Relaxed point defects in Y3NbO7 (C2221)

Each is one defect in a periodic cell, named by the atoms that it adds and removes. Nearby atoms may have rearranged, and its site needn't be the most stable one. Unless it was free, the lattice is the bulk crystal's, which may come from another functional.

O in place of one Nb atom (Nb5O43Y18, charge +4, atomic moments summing to 0.9 μB), loosely relaxed in r2SCAN:
66
Lattice="3.7571 -5.2429 -7.4283 3.7571 5.2429 -7.4283 7.5143 0 7.4283" pbc="T T T"
Y 7.222 0.043 -11.196
Y 5.447 -2.354 -9.38
O 7.464 -1.376 -9.38
O 7.516 1.396 -9.388
Y 5.738 2.773 -9.367
O 11.247 -0.673 -9.304
O 5.298 1.366 -7.616
O 9.719 1.451 -7.6
Y 7.495 -0.025 -7.484
Y 14.542 -0.003 -7.399
Nb 11.119 0.085 -7.387
O 5.328 -1.364 -7.267
O 9.617 -1.216 -7.337
Nb 3.836 -0.003 -7.336
Y 9.458 -2.775 -5.691
O 3.844 3.785 -5.657
O 3.658 -3.861 -5.595
O 7.542 -1.607 -5.589
O 7.499 1.252 -5.585
Y 5.685 -2.757 -5.51
O 3.784 0.64 -5.514
O 11.177 0.754 -5.532
Y 5.492 2.27 -5.474
Y 9.452 2.358 -5.383
O 6.344 3.826 -4.162
O 5.295 -1.312 -3.957
O 9.826 -1.348 -4.038
O 12.761 -1.264 -3.959
O 2.148 -1.218 -3.949
Y 7.425 -0.216 -3.836
O 9.19 3.922 -3.805
O 6.209 -3.937 -3.612
O 9.094 -3.939 -3.622
Nb 11.174 0.003 -3.645
Nb 3.731 -0.044 -3.479
O 5.327 1.261 -3.458
O 12.705 1.327 -3.505
O 2.463 1.405 -3.359
O 9.621 1.218 -3.35
Y 5.689 2.974 -2.052
Y 5.498 -2.47 -1.936
Y 9.509 -2.458 -1.908
O 11.281 -3.824 -1.807
O 7.543 -1.357 -1.846
O 3.729 -0.982 -1.839
O 11.239 -0.757 -1.845
Y 9.264 2.811 -1.758
O 11.216 3.835 -1.729
O 7.351 1.556 -1.44
O 6.16 1.279 -0.601
O 8.891 -3.926 -0.289
O 1.971 0.908 -0.156
O 9.847 1.279 -0.226
O 2.002 -0.352 -0.029
Y 7.911 -0.091 0.103
O 9.86 -1.337 0.272
O 8.856 3.953 0.326
O 4.321 -0.092 0.379
O 4.931 -1.229 0.513
O 4.142 0.628 1.576
O 7.408 -1.5 1.768
Y 9.202 -2.752 1.875
O 7.659 1.316 1.936
Y 9.582 2.419 1.909
Y 7.431 -0.072 3.719
Nb 3.872 -0.032 3.739

O in place of one Nb atom (Nb5O43Y18, charge -2, atomic moments summing to 0.9 μB), loosely relaxed in r2SCAN:
66
Lattice="3.7571 -5.2429 -7.4283 3.7571 5.2429 -7.4283 7.5143 0 7.4283" pbc="T T T"
Y 7.28 0.035 -11.127
O 7.543 -1.392 -9.307
O 11.273 -0.712 -9.312
Y 5.751 2.881 -9.285
Y 5.513 -2.475 -9.167
O 7.457 1.408 -9.229
O 5.004 1.369 -7.839
O 9.67 1.323 -7.573
O 5.738 -3.791 -7.53
Nb 11.258 -0.015 -7.469
Y 7.694 -0.065 -7.417
O 9.651 -1.367 -7.304
Nb 3.796 0.005 -7.337
O 5.753 3.852 -7.316
O 5.332 -1.165 -7.114
Y 5.482 2.497 -5.717
Y 5.783 -2.833 -5.587
O 11.228 0.712 -5.554
O 7.482 1.358 -5.587
O 7.543 -4.304 -5.536
O 3.709 -3.848 -5.512
Y 9.274 -2.789 -5.548
O 7.556 -1.428 -5.512
O 3.774 0.747 -5.533
Y 9.518 2.344 -5.451
O 3.722 3.805 -5.48
O 6.207 3.81 -4.054
O 9.915 -1.361 -4.004
O 2.228 -1.253 -4.044
O 5.314 -1.308 -3.951
O 9.042 3.946 -3.962
O 12.803 -1.277 -3.897
Y 7.213 -0.013 -3.71
Nb 11.283 -0.01 -3.651
O 9.05 -3.963 -3.474
Nb 3.72 -0.05 -3.549
O 12.799 1.31 -3.525
O 5.963 -4.035 -3.439
O 5.283 1.256 -3.448
O 9.866 1.349 -3.384
O 2.422 1.384 -3.366
O 11.264 -3.796 -1.95
Y 5.798 2.864 -2.009
Y 5.468 -2.516 -1.905
Y 9.545 -2.448 -1.905
O 7.515 -1.386 -1.885
O 3.779 -0.957 -1.91
O 11.199 3.893 -1.894
O 11.257 -0.785 -1.819
O 7.502 1.472 -1.849
Y 9.244 2.82 -1.777
O 8.841 -3.904 -0.315
O 5.477 1.067 -0.182
O 9.7 1.294 -0.163
Y 0.386 0.025 0.01
O 4.659 -0.021 -0.007
Y 7.811 -0.018 -0.002
O 9.756 -1.332 0.211
O 5.441 -1.132 0.154
O 8.764 3.844 0.376
Y 9.232 -2.826 1.827
O 7.46 -1.516 1.796
O 7.535 1.329 1.888
Y 9.541 2.413 1.966
Nb 3.74 0.035 3.527
Y 7.294 -0.029 3.715

O in place of one Nb atom (Nb5O43Y18, charge -4, atomic moments summing to 0.9 μB), loosely relaxed in r2SCAN:
66
Lattice="3.7571 -5.2429 -7.4283 3.7571 5.2429 -7.4283 7.5143 0 7.4283" pbc="T T T"
Y 7.263 0.007 -11.111
O 7.523 -1.392 -9.257
O 11.274 -0.734 -9.309
O 7.492 1.43 -9.279
Y 5.755 2.881 -9.297
Y 5.476 -2.46 -9.143
O 5.077 1.308 -7.843
O 9.717 1.374 -7.599
O 5.67 -3.806 -7.533
Nb 11.264 0.029 -7.51
Y 7.735 0.011 -7.436
Nb 3.731 0.024 -7.341
O 5.622 3.838 -7.339
O 9.654 -1.179 -7.243
O 5.158 -1.236 -7.065
Y 9.246 -2.851 -5.707
Y 5.493 2.507 -5.692
Y 5.763 -2.855 -5.581
O 7.5 -1.475 -5.613
O 3.747 0.813 -5.552
O 11.265 0.75 -5.579
O 7.495 1.308 -5.558
O 3.703 -3.875 -5.494
O 3.718 3.804 -5.457
Y 9.548 2.406 -5.435
O 2.343 -1.298 -4.059
O 9.835 -1.257 -4.062
O 6.141 3.879 -4.048
O 5.291 -1.299 -3.928
O 12.806 -1.279 -3.882
O 9.043 3.979 -3.931
Y 7.196 -0.06 -3.783
Nb 11.274 0.005 -3.695
O 9.041 -3.913 -3.545
Nb 3.719 -0.009 -3.515
O 5.275 1.286 -3.489
O 12.85 1.301 -3.539
O 6.081 -3.918 -3.404
O 2.361 1.381 -3.362
O 10.065 1.479 -3.362
O 7.633 1.474 -2.115
O 11.21 -3.743 -1.947
Y 9.496 -2.383 -1.942
O 7.489 -1.335 -1.9
Y 5.81 2.763 -1.877
O 11.226 3.938 -1.924
Y 5.434 -2.401 -1.82
O 3.742 -0.814 -1.846
O 11.227 -0.753 -1.847
Y 9.262 2.882 -1.808
O 8.849 -3.839 -0.342
O 9.653 1.348 -0.18
O 5.786 1.413 -0.205
Y 7.608 0.18 -0.085
Y 0.309 0.039 0.002
O 9.724 -1.293 0.189
O 5.521 -1.104 0.165
O 4.378 -1.778 0.443
O 8.821 3.906 0.358
Y 9.241 -2.789 1.811
O 3.756 0.837 1.796
O 7.493 -1.473 1.893
O 7.567 1.383 1.949
Y 9.537 2.427 1.958
Nb 3.71 0.055 3.478
Y 7.25 0.039 3.705

Y in place of one O atom (Nb6O41Y19, charge +1), loosely relaxed in r2SCAN:
66
Lattice="3.7571 -5.2429 -7.4283 3.7571 5.2429 -7.4283 7.5143 0 7.4283" pbc="T T T"
Y 7.684 -0.057 -11.079
Y 5.823 -2.702 -9.389
O 11.282 -0.76 -9.376
O 7.461 1.37 -9.318
Y 5.763 2.805 -9.328
O 7.688 -1.419 -9.233
O 9.75 1.218 -7.671
Nb 11.292 0.003 -7.589
O 5.841 -3.912 -7.534
Nb 4.053 -0.071 -7.473
Y 7.462 0.045 -7.458
O 5.373 1.334 -7.519
O 5.512 -1.31 -7.414
O 5.865 4.024 -7.309
O 10.07 -1.461 -7.139
Y 9.222 -2.799 -5.592
O 11.342 0.563 -5.594
O 7.507 1.445 -5.634
Y 9.507 2.431 -5.648
Y 5.518 2.567 -5.628
O 3.78 -3.938 -5.51
Y 5.724 -2.725 -5.537
O 7.573 -1.391 -5.545
O 3.686 3.808 -5.525
O 8.974 4.017 -4.13
O 10.202 -1.579 -4.012
O 2.435 -1.327 -3.954
O 5.973 3.974 -3.957
O 2.476 1.419 -3.945
O 5.44 -1.244 -3.825
Y 7.402 0.082 -3.768
Nb 11.153 0.074 -3.666
O 9.571 1.27 -3.649
O 5.421 1.355 -3.644
O 5.954 -3.948 -3.543
O 12.88 -1.093 -3.548
Nb 3.95 0.062 -3.452
O 8.883 -3.904 -3.367
O 12.499 1.478 -3.441
O 11.327 -3.756 -1.941
Y 5.533 -2.548 -1.884
Y 5.867 2.81 -1.864
O 11.203 3.835 -1.896
Y 9.563 -2.356 -1.779
O 7.531 -1.396 -1.838
O 3.813 -1.107 -1.844
O 10.639 -0.226 -1.766
O 7.557 1.391 -1.756
Y 9.424 2.479 -1.603
O 8.986 -3.884 -0.252
Nb 3.626 0.105 -0.264
O 5.234 1.332 -0.251
Y 6.977 -0.055 -0.111
Y 0.079 -0.026 0.02
O 9.15 4.018 0.084
O 5.198 -1.306 0.198
O 9.986 1.385 0.29
O 10.195 -1.505 0.43
O 7.638 -1.498 1.712
O 3.734 0.809 1.78
Y 9.287 -3.066 1.895
Y 9.342 -0.033 1.865
O 7.468 1.252 1.908
Y 9.197 3.005 1.993
Nb 3.708 0.013 3.549
Y 6.982 0.048 3.921

Y in place of one O atom (Nb6O41Y19, charge +3), loosely relaxed in r2SCAN:
66
Lattice="3.7571 -5.2429 -7.4283 3.7571 5.2429 -7.4283 7.5143 0 7.4283" pbc="T T T"
Y 7.757 -0.051 -11.124
Y 5.569 -2.456 -9.39
Y 5.766 2.865 -9.362
O 7.595 -1.411 -9.304
O 11.282 -0.783 -9.318
O 7.454 1.434 -9.346
O 5.976 -3.929 -7.722
O 9.774 1.277 -7.696
Nb 4.023 -0.014 -7.47
Y 7.464 0.019 -7.451
Nb 11.247 0.033 -7.506
O 5.388 1.329 -7.499
O 5.496 -1.306 -7.361
O 5.92 3.991 -7.26
O 9.972 -1.423 -7.154
O 3.809 -3.952 -5.559
Y 5.735 -2.733 -5.623
Y 9.223 -2.747 -5.557
O 7.534 -1.431 -5.62
O 11.258 0.584 -5.564
O 7.589 1.388 -5.59
Y 9.543 2.422 -5.566
Y 5.639 2.541 -5.591
O 3.804 3.783 -5.561
O 2.515 -1.45 -4.042
O 8.994 3.968 -3.973
O 5.465 -1.309 -3.899
O 9.692 -1.319 -3.897
O 2.51 1.318 -3.866
O 6.006 3.969 -3.931
O 12.805 -1.141 -3.837
Y 7.624 -0.036 -3.755
Nb 7.471 -5.21 -3.734
Nb 4.061 -0.003 -3.687
Nb 11.165 0.027 -3.654
O 5.401 1.346 -3.641
O 5.986 -3.947 -3.491
O 9.651 1.289 -3.479
O 8.907 -3.901 -3.368
O 12.412 1.472 -3.365
O 11.275 -3.761 -1.915
Y 5.472 -2.489 -1.868
O 3.745 -0.77 -1.881
Y 5.815 2.828 -1.857
O 11.238 3.888 -1.896
O 7.465 -1.373 -1.787
O 11.199 -0.798 -1.821
Y 9.281 2.744 -1.788
Y 9.5 -2.372 -1.72
O 7.537 1.434 -1.742
O 5.137 1.315 -0.337
O 8.965 -3.899 -0.203
Y 6.957 0.014 -0.139
Y 0.06 -0.03 -0.017
Nb 3.635 0.022 -0.027
O 9.149 4.044 0.097
O 10.031 1.295 0.183
O 5.145 -1.321 0.267
O 10.091 -1.46 0.403
O 7.608 -1.492 1.791
O 3.751 0.765 1.836
Y 9.298 -3.091 1.918
Y 9.284 -0.092 1.884
O 7.47 1.301 1.891
Y 9.402 2.887 1.861
Y 7.008 0.086 3.909

Y in place of one O atom (Nb6O41Y19, charge +5), loosely relaxed in r2SCAN:
66
Lattice="3.7571 -5.2429 -7.4283 3.7571 5.2429 -7.4283 7.5143 0 7.4283" pbc="T T T"
Y 7.238 -0.139 -11.154
O 7.626 1.485 -9.445
Y 5.467 -2.525 -9.333
O 7.424 -1.415 -9.261
O 11.306 -0.747 -9.264
Y 5.77 2.748 -9.305
Y 7.945 0.122 -7.732
O 9.857 1.376 -7.743
O 5.974 -3.902 -7.615
O 5.416 0.638 -7.639
Nb 11.33 0.03 -7.407
O 6.002 3.874 -7.321
O 9.758 -1.239 -7.226
O 7.185 -1.593 -5.985
Y 9.199 -2.711 -5.613
O 3.637 0.613 -5.649
O 11.243 0.773 -5.56
Y 9.599 2.521 -5.625
O 3.752 3.681 -5.573
O 3.703 -4.047 -5.525
Y 5.845 -0.011 -5.55
O 7.576 1.333 -5.517
Y 5.705 -3.208 -5.416
Y 5.706 2.972 -5.375
O 4.881 -1.45 -4.225
O 12.739 -1.351 -3.987
O 9.693 -1.224 -4.004
O 9.015 3.916 -3.96
O 2.094 -1.311 -3.862
Nb 3.524 -0.022 -3.682
Nb 11.309 -0.031 -3.746
O 5.249 1.242 -3.675
O 5.821 4.289 -3.741
Nb 7.656 -5.153 -3.598
O 9.189 -3.957 -3.573
O 12.772 1.24 -3.455
O 2.155 1.32 -3.546
O 6.571 -3.553 -3.4
Y 8.004 0.228 -3.382
O 9.907 1.343 -3.315
O 11.267 -3.87 -1.854
Y 9.531 -2.516 -1.882
Y 5.575 -2.329 -1.895
O 11.279 -0.866 -1.886
O 3.793 -0.723 -1.9
Y 5.699 2.809 -1.894
O 7.623 -1.239 -1.765
O 7.479 1.586 -1.817
Y 9.265 2.922 -1.844
O 11.289 3.801 -1.836
O 9.583 1.229 -0.282
O 8.995 -3.895 -0.232
O 5.158 1.348 -0.236
Nb 11.02 0.062 -0.144
Nb 3.7 0.033 -0.038
Y 7.184 0.104 0.036
Y 11.203 5.201 -0.042
O 5.232 -1.264 0.214
O 9.048 3.978 0.244
O 10.455 -1.623 0.372
O 7.597 -1.411 1.725
O 7.412 1.449 1.83
Y 9.472 2.402 1.811
Y 9.301 -2.823 1.886
O 3.641 0.426 1.876
Y 7.484 -0.006 3.675

Y in place of one O atom (Nb6O41Y19, charge -1), loosely relaxed in r2SCAN:
66
Lattice="3.7571 -5.2429 -7.4283 3.7571 5.2429 -7.4283 7.5143 0 7.4283" pbc="T T T"
Y 7.62 0.053 -11.128
Y 5.552 -2.438 -9.395
O 7.578 -1.387 -9.407
Y 5.799 2.83 -9.406
O 11.24 -0.744 -9.324
O 7.5 1.453 -9.229
O 6.028 -3.928 -7.747
O 5.089 1.515 -7.654
O 9.763 1.338 -7.643
Y 7.61 -0.059 -7.457
Nb 11.214 0.005 -7.465
O 5.59 -1.285 -7.412
O 9.671 -1.301 -7.264
O 6.042 4.005 -7.246
Nb 4.036 -0.027 -7.002
Y 5.602 2.436 -5.656
O 3.869 -3.921 -5.631
Y 9.219 -2.731 -5.57
Y 5.718 -2.58 -5.61
O 7.556 -1.395 -5.556
O 7.601 1.366 -5.613
O 3.827 3.871 -5.64
O 11.223 0.588 -5.548
Y 9.552 2.403 -5.529
Nb 4.095 -0.007 -4.185
O 2.572 -1.55 -4.08
O 5.962 4.011 -4.006
O 8.929 3.99 -3.981
O 9.792 -1.323 -3.911
O 12.812 -1.272 -3.896
Nb 7.402 -5.188 -3.812
O 5.586 -1.324 -3.797
Y 7.454 -0.002 -3.752
O 2.339 1.211 -3.765
O 5.463 1.372 -3.647
O 5.915 -3.943 -3.464
Nb 11.244 -0.019 -3.529
O 12.809 1.255 -3.479
O 9.874 1.378 -3.385
O 8.849 -3.851 -3.338
Y 5.793 2.862 -1.989
O 3.822 -0.76 -1.912
O 7.521 1.478 -1.878
O 11.248 -3.752 -1.84
Y 5.499 -2.427 -1.841
O 7.517 -1.306 -1.766
O 11.277 -0.775 -1.785
O 11.228 3.898 -1.833
Y 9.531 -2.304 -1.697
Y 9.325 2.645 -1.613
O 8.902 -3.945 -0.284
O 5.232 1.376 -0.341
Nb 3.747 0.011 -0.19
Y 7.097 0.162 -0.185
Y 0.341 0.019 -0.011
O 9.591 1.159 0.118
O 8.865 3.877 0.249
O 5.286 -1.233 0.279
O 9.963 -1.493 0.409
O 3.786 0.812 1.816
Y 9.306 -3.151 1.852
Y 9.612 2.689 1.897
O 7.583 -1.639 2
Y 9.118 -0.17 1.972
O 7.316 1.232 1.971
Y 6.889 0.108 3.985

Y in place of one O atom (Nb6O41Y19, charge +2, atomic moments summing to 0.7 μB), loosely relaxed in r2SCAN:
66
Lattice="3.7571 -5.2429 -7.4283 3.7571 5.2429 -7.4283 7.5143 0 7.4283" pbc="T T T"
Y 7.686 -0.056 -11.078
Y 5.792 -2.651 -9.38
O 11.288 -0.762 -9.382
O 7.457 1.363 -9.312
Y 5.755 2.795 -9.32
O 7.682 -1.426 -9.229
O 9.756 1.218 -7.672
O 5.866 -3.91 -7.559
Nb 11.296 0.006 -7.607
Nb 4.022 -0.064 -7.518
Y 7.458 0.046 -7.454
O 5.353 1.333 -7.499
O 5.491 -1.298 -7.429
O 5.878 4.029 -7.301
O 10.1 -1.465 -7.132
Y 9.224 -2.794 -5.593
O 7.563 -1.395 -5.551
O 11.348 0.565 -5.604
O 7.508 1.443 -5.628
Y 9.506 2.431 -5.647
Y 5.543 2.593 -5.623
O 3.788 -3.939 -5.514
Y 5.726 -2.733 -5.546
O 3.696 3.806 -5.53
O 8.97 4.007 -4.119
O 10.177 -1.573 -4.004
O 2.429 -1.307 -3.939
O 2.532 1.41 -3.949
O 5.97 3.98 -3.946
O 5.401 -1.231 -3.842
Y 7.397 0.075 -3.77
Nb 11.153 0.074 -3.713
O 5.955 -3.944 -3.552
O 12.872 -1.103 -3.571
O 9.579 1.261 -3.639
O 5.398 1.359 -3.642
O 8.875 -3.906 -3.364
Nb 3.931 0.08 -3.394
O 12.504 1.467 -3.437
O 11.328 -3.749 -1.946
Y 5.53 -2.56 -1.894
Y 5.87 2.818 -1.861
O 11.206 3.834 -1.894
Y 9.547 -2.371 -1.792
O 7.52 -1.397 -1.841
O 3.807 -1.124 -1.829
O 10.671 -0.264 -1.778
O 7.557 1.391 -1.757
Y 9.412 2.5 -1.622
Nb 3.639 0.098 -0.253
O 5.23 1.336 -0.257
O 9.003 -3.883 -0.241
Y 6.969 -0.054 -0.122
Y 0.078 -0.024 0.017
O 9.164 4.02 0.073
O 5.188 -1.298 0.217
O 10.006 1.367 0.307
O 10.23 -1.489 0.481
O 7.645 -1.502 1.704
O 3.738 0.8 1.773
Y 9.3 -3.077 1.904
Y 9.306 -0.043 1.884
O 7.476 1.245 1.919
Y 9.217 3.009 1.97
Nb 3.707 0.011 3.546
Y 6.967 0.045 3.935

Y in place of one O atom (Nb6O41Y19, charge +4, atomic moments summing to 0.8 μB), loosely relaxed in r2SCAN:
66
Lattice="3.7571 -5.2429 -7.4283 3.7571 5.2429 -7.4283 7.5143 0 7.4283" pbc="T T T"
Y 7.244 -0.139 -11.163
O 7.639 1.481 -9.459
Y 5.48 -2.549 -9.339
O 7.423 -1.408 -9.261
O 11.308 -0.768 -9.259
Y 5.774 2.735 -9.282
Y 7.931 0.143 -7.719
O 5.431 0.805 -7.661
O 9.845 1.377 -7.735
O 6.009 -3.876 -7.607
Nb 11.325 0.026 -7.394
O 5.979 3.92 -7.322
O 9.743 -1.24 -7.231
O 7.197 -1.571 -5.944
Y 9.204 -2.712 -5.606
Y 5.781 -0.011 -5.583
O 3.576 0.601 -5.621
O 11.241 0.766 -5.554
Y 9.601 2.515 -5.62
O 3.767 3.671 -5.571
O 3.71 -4.04 -5.542
O 7.569 1.338 -5.548
Y 5.721 -3.199 -5.409
Y 5.734 2.979 -5.391
O 4.89 -1.478 -4.199
O 12.757 -1.339 -4.01
O 9.698 -1.228 -3.997
O 2.091 -1.325 -3.86
O 9.023 3.901 -3.945
Nb 3.517 -0.021 -3.716
Nb 11.324 -0.036 -3.717
O 5.251 1.251 -3.699
O 5.825 4.283 -3.741
Nb 7.67 -5.161 -3.59
O 9.194 -3.963 -3.565
O 12.781 1.246 -3.464
O 2.108 1.306 -3.533
O 6.579 -3.566 -3.388
Y 7.985 0.215 -3.422
O 9.898 1.328 -3.315
Y 9.54 -2.498 -1.868
Y 5.572 -2.319 -1.905
O 11.354 -0.911 -1.9
O 3.792 -0.718 -1.892
Y 5.705 2.819 -1.897
O 11.26 -3.884 -1.826
O 7.609 -1.237 -1.789
O 7.47 1.572 -1.839
Y 9.268 2.884 -1.81
O 11.287 3.787 -1.832
O 8.96 -3.9 -0.254
Nb 11.065 0.039 -0.151
O 9.574 1.254 -0.215
O 5.183 1.353 -0.231
Nb 3.726 0.04 -0.055
Y 7.239 0.109 0.035
Y 11.223 5.181 -0.038
O 5.242 -1.261 0.218
O 10.273 -1.611 0.269
O 9.05 3.988 0.262
O 7.585 -1.413 1.74
O 7.403 1.446 1.843
Y 9.481 2.383 1.813
Y 9.3 -2.814 1.868
O 3.65 0.412 1.882
Y 7.49 -0.013 3.692

Y in place of one Nb atom (Nb5O42Y19, charge -2), loosely relaxed in r2SCAN:
66
Lattice="3.7571 -5.2429 -7.4283 3.7571 5.2429 -7.4283 7.5143 0 7.4283" pbc="T T T"
Y 7.314 0.001 -11.125
O 7.549 -1.407 -9.272
O 11.277 -0.771 -9.29
Y 5.749 2.791 -9.342
Y 5.476 -2.422 -9.176
O 7.478 1.418 -9.225
O 5.017 1.338 -7.815
O 5.85 -3.87 -7.564
O 9.722 1.256 -7.642
Y 7.796 -0.011 -7.437
Nb 11.3 -0.007 -7.449
O 5.838 3.862 -7.291
O 9.725 -1.273 -7.228
O 5.059 -1.314 -7.065
Y 5.469 2.412 -5.676
O 3.738 -3.904 -5.565
Y 9.28 -2.781 -5.612
O 7.508 -1.432 -5.624
O 3.736 0.765 -5.556
O 11.265 0.765 -5.581
O 7.531 1.386 -5.615
Y 9.565 2.473 -5.565
O 7.532 -4.31 -5.483
Y 5.747 -2.801 -5.537
O 3.745 3.773 -5.51
O 2.431 -1.366 -4.116
O 6.219 3.843 -4.111
O 9.846 -1.262 -4.032
O 5.363 -1.292 -3.927
O 12.824 -1.308 -3.872
O 9.042 3.967 -3.941
Nb 7.468 -5.223 -3.762
Y 7.271 -0.015 -3.763
Nb 3.746 -0.043 -3.665
Nb 11.284 0.015 -3.708
O 12.886 1.275 -3.565
O 9.036 -3.936 -3.451
O 5.303 1.28 -3.517
O 5.962 -4.025 -3.401
O 2.414 1.321 -3.311
O 10.063 1.44 -3.341
O 7.583 1.453 -2.021
O 11.253 -3.761 -1.863
Y 9.51 -2.382 -1.908
O 7.509 -1.366 -1.941
O 3.766 -0.939 -1.932
O 11.253 -0.759 -1.856
Y 5.82 2.756 -1.882
O 11.251 3.911 -1.867
Y 5.514 -2.463 -1.825
Y 9.268 2.809 -1.785
O 8.88 -3.891 -0.341
O 5.553 1.345 -0.191
O 9.651 1.32 -0.147
Y 0.282 0.001 0.006
Y 3.804 -0.008 0.006
Y 7.439 -0.014 0.007
Nb 11.183 0.008 0.024
O 5.537 -1.363 0.184
O 9.66 -1.304 0.159
O 8.883 3.893 0.365
Y 9.261 -2.816 1.782
O 7.551 -1.453 1.975
O 7.515 1.371 1.961
Y 9.518 2.397 1.951
Y 7.225 0.02 3.751

Nb in place of one O atom (Nb7O41Y18, charge +1), loosely relaxed in r2SCAN:
66
Lattice="3.7571 -5.2429 -7.4283 3.7571 5.2429 -7.4283 7.5143 0 7.4283" pbc="T T T"
Y 7.462 0.008 -11.087
Y 5.779 2.794 -9.39
Y 5.514 -2.441 -9.285
O 7.564 -1.405 -9.281
O 11.243 -0.775 -9.3
O 7.485 1.418 -9.227
O 6.071 -3.936 -7.699
O 4.991 1.539 -7.684
O 9.671 1.3 -7.606
Nb 11.202 0.051 -7.481
Y 7.716 -0.063 -7.395
Nb 3.886 0.002 -7.28
O 5.377 -1.277 -7.184
O 9.726 -1.322 -7.234
O 6.051 3.973 -7.204
O 3.82 -3.931 -5.629
Y 5.8 -2.799 -5.559
Y 9.269 -2.814 -5.598
O 11.266 0.645 -5.558
O 7.566 1.383 -5.569
Y 5.546 2.459 -5.629
O 3.784 3.785 -5.575
O 7.574 -1.461 -5.512
Y 9.572 2.458 -5.5
O 2.507 -1.526 -4.157
O 10.06 -1.413 -4.054
O 6.059 3.95 -4.009
O 5.379 -1.308 -3.939
Nb 3.863 0.01 -3.916
O 9.031 3.953 -3.885
Nb 7.468 -5.237 -3.76
O 12.949 -1.216 -3.768
Y 7.281 0.013 -3.753
O 2.156 1.186 -3.658
Nb 11.274 0.022 -3.582
O 5.318 1.366 -3.593
O 8.987 -3.895 -3.466
O 12.857 1.28 -3.538
O 6.023 -3.942 -3.441
O 9.929 1.37 -3.353
Y 9.505 -2.35 -1.853
O 7.472 -1.335 -1.912
O 3.77 -0.79 -1.891
O 7.548 1.46 -1.873
Y 5.789 2.826 -1.929
O 11.296 3.888 -1.867
Y 5.481 -2.461 -1.85
O 11.262 -0.78 -1.801
O 11.234 -3.767 -1.749
Y 9.284 2.796 -1.737
O 8.709 -3.79 -0.373
O 5.285 1.301 -0.3
Nb 3.779 -0.013 -0.117
Y 7.252 0.04 -0.142
Y 0.293 -0.065 0.01
O 9.7 1.251 0.148
O 9.04 4.082 0.185
O 9.74 -1.389 0.262
O 5.314 -1.284 0.268
Y 9.272 -3.074 1.774
O 3.789 0.737 1.831
Nb 9.386 -0.082 1.89
O 7.543 1.297 1.857
Y 9.379 2.831 1.901
O 7.637 -1.458 1.998
Y 7.143 0.103 3.897

Nb in place of one O atom (Nb7O41Y18, charge +3, atomic moments summing to 1.8 μB), loosely relaxed in r2SCAN:
66
Lattice="3.7571 -5.2429 -7.4283 3.7571 5.2429 -7.4283 7.5143 0 7.4283" pbc="T T T"
Y 7.698 -0.059 -11.101
Y 5.558 -2.353 -9.287
O 11.275 -0.755 -9.31
O 7.44 1.437 -9.257
Y 5.737 2.857 -9.309
O 7.622 -1.411 -9.243
O 6.106 -3.845 -7.709
O 9.795 1.326 -7.697
Nb 11.231 0.029 -7.453
O 4.977 1.534 -7.55
Y 7.682 -0.056 -7.405
Y 3.781 5.197 -7.397
O 5.522 -1.209 -7.272
Nb 3.935 -0.018 -7.333
O 9.779 -1.306 -7.22
O 5.946 4.053 -7.246
Y 5.834 -2.782 -5.591
Y 9.303 -2.832 -5.62
O 11.258 0.709 -5.566
O 7.533 1.429 -5.631
Y 9.54 2.442 -5.569
Y 5.55 2.6 -5.623
O 3.694 3.778 -5.582
O 3.85 -3.907 -5.54
O 7.655 -1.446 -5.44
O 10.709 -1.66 -4.391
O 2.303 -1.363 -4.033
O 5.363 -1.326 -3.951
O 2.305 1.297 -3.988
O 6.004 3.993 -3.958
O 9.044 3.913 -3.917
Nb 3.918 -0.018 -3.84
Y 7.359 0.083 -3.754
Nb 7.505 -5.222 -3.719
O 5.257 1.375 -3.662
O 13.112 -0.954 -3.647
Nb 11.24 0.015 -3.599
O 6.065 -3.925 -3.461
O 9.58 1.025 -3.464
O 8.991 -3.884 -3.44
O 12.452 1.51 -3.41
O 11.33 -3.785 -1.86
Y 5.459 -2.465 -1.881
O 7.524 -1.379 -1.902
O 3.742 -0.744 -1.927
O 7.476 1.439 -1.853
Y 5.799 2.848 -1.892
O 11.139 -0.82 -1.784
O 11.195 3.861 -1.825
Y 9.511 -2.473 -1.711
Y 9.278 2.666 -1.72
O 5.242 1.321 -0.292
O 9.039 -3.976 -0.212
Y 7.096 0 -0.181
Nb 3.703 0.035 -0.089
O 8.989 3.952 0.148
O 5.229 -1.307 0.221
O 9.683 1.191 0.18
O 9.941 -1.464 0.431
O 7.668 -1.451 1.793
Nb 9.302 -0.075 1.839
O 3.791 0.693 1.831
O 7.543 1.166 1.836
Y 9.294 -3.088 1.918
Y 9.151 2.965 2.05
Y 7.106 0.036 3.923
